Relaxed crystal structures

Ba2BiBr (R-3m), relaxed in r2SCAN+rVV10:
{"group": "R-3m", "cell": {"a": 5.061, "c": 22.889}, "sites": [["Ba", "6c", 0, 0, 0.2531], ["Bi", "3a", 0, 0, 0], ["Br", "3b", 0, 0, 0.5]]}

Ba2PI (R-3m), relaxed in r2SCAN+rVV10:
{"group": "R-3m", "cell": {"a": 4.728, "c": 24.732}, "sites": [["Ba", "6c", 0, 0, 0.2664], ["P", "3a", 0, 0, 0], ["I", "3b", 0, 0, 0.5]]}

Ca2PI (R-3m), relaxed in r2SCAN+rVV10:
{"group": "R-3m", "cell": {"a": 4.28, "c": 22.104}, "sites": [["Ca", "6c", 0, 0, 0.2697], ["P", "3a", 0, 0, 0], ["I", "3b", 0, 0, 0.5]]}

Sr2NI (R-3m), relaxed in r2SCAN+rVV10:
{"group": "R-3m", "cell": {"a": 3.994, "c": 23.089}, "sites": [["Sr", "6c", 0, 0, 0.2766], ["N", "3a", 0, 0, 0], ["I", "3b", 0, 0, 0.5]]}

Mg2NCl (R-3m), relaxed in r2SCAN+rVV10:
{"group": "R-3m", "cell": {"a": 3.285, "c": 17.739}, "sites": [["Mg", "6c", 0, 0, 0.2769], ["N", "3a", 0, 0, 0], ["Cl", "3b", 0, 0, 0.5]]}

Mg2SbI (R-3m), relaxed in r2SCAN+rVV10:
{"group": "R-3m", "cell": {"a": 4.33, "c": 21.022}, "sites": [["Mg", "6c", 0, 0, 0.2702], ["Sb", "3a", 0, 0, 0], ["I", "3b", 0, 0, 0.5]]}

Mg2SbI (P-3m1), relaxed in r2SCAN+rVV10:
{"group": "P-3m1", "cell": {"a": 4.445, "c": 13.89}, "sites": [["Mg", "2d", "1/3", "2/3", 0.0681], ["Mg", "2c", 0, 0, 0.263], ["Sb", "2d", "1/3", "2/3", 0.8565], ["I", "2d", "1/3", "2/3", 0.3769]]}

Mg2BiI (P-3m1), relaxed in r2SCAN+rVV10:
{"group": "P-3m1", "cell": {"a": 4.51, "c": 13.991}, "sites": [["Mg", "2d", "1/3", "2/3", 0.0668], ["Mg", "2c", 0, 0, 0.2675], ["Bi", "2d", "1/3", "2/3", 0.852], ["I", "2d", "1/3", "2/3", 0.3789]]}

Mg2BiI (R-3m), relaxed in r2SCAN+rVV10:
{"group": "R-3m", "cell": {"a": 4.51, "c": 42.127}, "sites": [["Mg", "6c", 0, 0, 0.3111], ["Mg", "6c", 0, 0, 0.0889], ["Bi", "6c", 0, 0, 0.3825], ["I", "6c", 0, 0, 0.2075]]}

Mg2SbI (R-3m), relaxed in r2SCAN+rVV10:
{"group": "R-3m", "cell": {"a": 4.445, "c": 41.793}, "sites": [["Mg", "6c", 0, 0, 0.3107], ["Mg", "6c", 0, 0, 0.0874], ["Sb", "6c", 0, 0, 0.381], ["I", "6c", 0, 0, 0.2081]]}

Mg2BiI (R-3m), relaxed in r2SCAN:
{"group": "R-3m", "cell": {"a": 4.532, "c": 43.162}, "sites": [["Mg", "6c", 0, 0, 0.3115], ["Mg", "6c", 0, 0, 0.087], ["Bi", "6c", 0, 0, 0.3813], ["I", "6c", 0, 0, 0.2101]]}

Mg2BiBr (R-3m), relaxed in r2SCAN:
{"group": "R-3m", "cell": {"a": 4.472, "c": 40.076}, "sites": [["Mg", "6c", 0, 0, 0.31], ["Mg", "6c", 0, 0, 0.0943], ["Bi", "6c", 0, 0, 0.3853], ["Br", "6c", 0, 0, 0.2066]]}

Mg2PI (R-3m), relaxed in r2SCAN:
{"group": "R-3m", "cell": {"a": 4.149, "c": 41.333}, "sites": [["Mg", "6c", 0, 0, 0.3106], ["Mg", "6c", 0, 0, 0.0792], ["P", "6c", 0, 0, 0.3752], ["I", "6c", 0, 0, 0.2134]]}

Mg2PI (R-3m), relaxed in r2SCAN+rVV10:
{"group": "R-3m", "cell": {"a": 4.134, "c": 40.35}, "sites": [["Mg", "6c", 0, 0, 0.3101], ["Mg", "6c", 0, 0, 0.0809], ["P", "6c", 0, 0, 0.3763], ["I", "6c", 0, 0, 0.2107]]}
